Relaxed crystal structures

Cs2YAcS4 (R-3m), relaxed in r2SCAN:
{"group": "R-3m", "cell": {"a": 4.284, "c": 48.658}, "sites": [["Y", "3a", 0, 0, 0], ["Ac", "3b", 0, 0, 0.5], ["Cs", "6c", 0, 0, 0.2528], ["S", "6c", 0, 0, 0.3619], ["S", "6c", 0, 0, 0.1325]]}

RbBa2YS4 (R-3m), relaxed in r2SCAN:
{"group": "R-3m", "cell": {"a": 4.334, "c": 45.882}, "sites": [["Y", "3a", 0, 0, 0], ["Rb", "3b", 0, 0, 0.5], ["Ba", "6c", 0, 0, 0.2502], ["S", "6c", 0, 0, 0.3631], ["S", "6c", 0, 0, 0.1166]]}

Fr2YAcS4 (R-3m), relaxed in r2SCAN:
{"group": "R-3m", "cell": {"a": 4.296, "c": 49.642}, "sites": [["Y", "3a", 0, 0, 0], ["Ac", "3b", 0, 0, 0.5], ["Fr", "6c", 0, 0, 0.2527], ["S", "6c", 0, 0, 0.3612], ["S", "6c", 0, 0, 0.1333]]}

Cs2YAcS4 (P2/m), relaxed in PBEsol:
{"group": "P2/m", "cell": {"a": 7.347, "b": 4.231, "c": 8.314, "beta": 106.95}, "sites": [["Y", "1a", 0, 0, 0], ["Ac", "1e", 0.5, 0.5, 0], ["Cs", "1f", 0, 0.5, 0.5], ["Cs", "1g", 0.5, 0, 0.5], ["S", "2m", 0.7498, 0, 0.1915], ["S", "2n", 0.2116, 0.5, 0.1849]]}

Fr2YAcS4 (P-3m1), relaxed in r2SCAN:
{"group": "P-3m1", "cell": {"a": 4.295, "c": 16.52}, "sites": [["Y", "1a", 0, 0, 0], ["Ac", "1b", 0, 0, 0.5], ["Fr", "2d", "2/3", "1/3", 0.2419], ["S", "2d", "1/3", "2/3", 0.0837], ["S", "2d", "1/3", "2/3", 0.3998]]}

Fr2YAcS4 (R-3m), relaxed in r2SCAN:
{"group": "R-3m", "cell": {"a": 4.278, "c": 50.23}, "sites": [["Y", "3a", 0, 0, 0], ["Ac", "3b", 0, 0, 0.5], ["Fr", "6c", 0, 0, 0.0815], ["S", "6c", 0, 0, 0.3053], ["S", "6c", 0, 0, 0.1998]]}

Cs2LaYS4 (R-3m), relaxed in r2SCAN:
{"group": "R-3m", "cell": {"a": 4.212, "c": 48.477}, "sites": [["Y", "3a", 0, 0, 0], ["La", "3b", 0, 0, 0.5], ["Cs", "6c", 0, 0, 0.2516], ["S", "6c", 0, 0, 0.3625], ["S", "6c", 0, 0, 0.1342]]}
